Relaxed structures: Si0.96875Sn0.03125/Si0.1875Ge0.8125 on Si(110)

Each layer is strained to the substrate's lattice, and an alloy is one quasirandom cell.

A superlattice of the two layers (Ge52Si74Sn2), relaxed in r2SCAN:
128
Lattice="7.682 0 0 0 10.864 0 0 0 31.6103" pbc="T T T"
Si 3.847 5.431 0.932
Si 1.925 4.093 1
Si 5.759 4.068 0.976
Si 7.677 5.41 1.016
Si 1.924 9.515 1.012
Si 5.757 9.502 1.014
Si 3.846 10.846 1.03
Si 7.676 10.843 0.963
Si 3.843 6.787 2.848
Si -0.001 1.359 2.856
Si 3.842 1.36 2.929
Si 1.912 2.7 2.891
Si 5.77 2.7 2.887
Si 7.68 6.788 2.921
Si 1.917 8.143 2.919
Si 5.764 8.143 2.928
Si 3.84 5.326 4.67
Si 0.001 0.051 4.797
Si 1.898 4.039 4.815
Si 5.784 4.042 4.81
Si 0.001 5.436 4.844
Si 1.897 9.539 4.822
Si 5.785 9.543 4.825
Si 3.84 0.005 4.853
Sn 3.841 6.783 6.734
Si 0 1.366 6.762
Si 3.841 1.36 6.779
Si 1.923 2.723 6.773
Si 5.759 2.723 6.767
Si 0 6.793 6.777
Si 1.804 8.252 6.77
Si 5.878 8.253 6.771
Si 0 0.033 8.715
Si 3.841 0.005 8.705
Si 1.903 4.049 8.725
Si 5.78 4.049 8.72
Si 0 5.44 8.713
Si 1.903 9.534 8.721
Si 5.779 9.534 8.723
Si 3.841 5.347 8.81
Si 0 1.355 10.636
Si 3.842 1.353 10.637
Si 1.903 2.692 10.639
Si 5.779 2.692 10.633
Si 0 6.795 10.641
Si 3.841 6.792 10.642
Si 1.917 8.154 10.635
Si 5.765 8.154 10.637
Si 1.903 4.058 12.546
Si 5.78 4.056 12.54
Si 3.842 5.347 12.473
Si 3.842 -0.001 12.567
Si 7.681 0.029 12.556
Si -0.001 5.439 12.565
Si 1.902 9.533 12.551
Si 5.781 9.529 12.556
Si 0.001 1.393 14.485
Si 3.84 1.387 14.466
Si 1.923 2.728 14.487
Si 5.759 2.726 14.481
Si 0.002 6.782 14.507
Si 1.804 8.227 14.484
Si 5.879 8.226 14.494
Sn 3.839 6.772 14.559
Ge 3.836 0.052 16.442
Ge 0.006 0.108 16.505
Ge 1.894 4.023 16.513
Ge 5.785 4.051 16.485
Si 0.006 5.461 16.461
Ge 1.895 9.511 16.473
Ge 5.788 9.526 16.476
Si 3.833 5.354 16.644
Ge 3.816 1.359 18.49
Si 1.912 2.737 18.526
Ge 5.771 2.743 18.533
Ge 7.679 6.74 18.474
Ge 1.917 8.167 18.5
Ge 5.765 8.17 18.49
Ge 0.026 1.356 18.576
Ge 3.844 6.741 18.562
Ge 3.841 0.028 20.524
Ge 1.927 4.036 20.52
Ge 0 5.443 20.529
Ge 5.757 9.465 20.541
Ge 7.68 0.023 20.601
Ge 5.758 4.033 20.585
Ge 3.842 5.465 20.624
Ge 1.923 9.47 20.551
Ge 3.865 1.362 22.554
Si 7.658 1.362 22.574
Ge 1.893 2.725 22.562
Si 5.787 2.719 22.571
Ge 0.006 6.738 22.583
Si 3.836 6.743 22.623
Ge 1.949 8.133 22.574
Ge 5.734 8.128 22.571
Ge 5.762 4.069 24.546
Ge 3.841 0.033 24.578
Ge 7.681 0.05 24.557
Ge 1.921 4.069 24.597
Si 0 5.43 24.571
Si 3.841 5.441 24.562
Ge 1.917 9.492 24.573
Ge 5.764 9.491 24.576
Ge 0.024 1.366 26.598
Ge 3.816 1.367 26.597
Si 1.922 2.749 26.589
Ge 5.76 2.757 26.597
Ge 3.846 6.735 26.565
Ge 7.677 6.733 26.564
Ge 1.917 8.156 26.595
Ge 5.765 8.16 26.592
Ge 3.839 0.035 28.623
Ge 0 0.051 28.645
Ge 1.921 4.017 28.601
Ge 0.002 5.44 28.618
Ge 3.84 5.451 28.63
Ge 1.918 9.479 28.631
Ge 5.763 9.483 28.62
Ge 5.762 4.022 28.664
Si 3.838 6.754 30.617
Ge 3.866 1.336 30.676
Si 7.658 1.335 30.657
Ge 1.893 2.721 30.659
Si 5.787 2.716 30.664
Ge 0.003 6.754 30.658
Ge 1.95 8.159 30.664
Ge 5.732 8.156 30.654
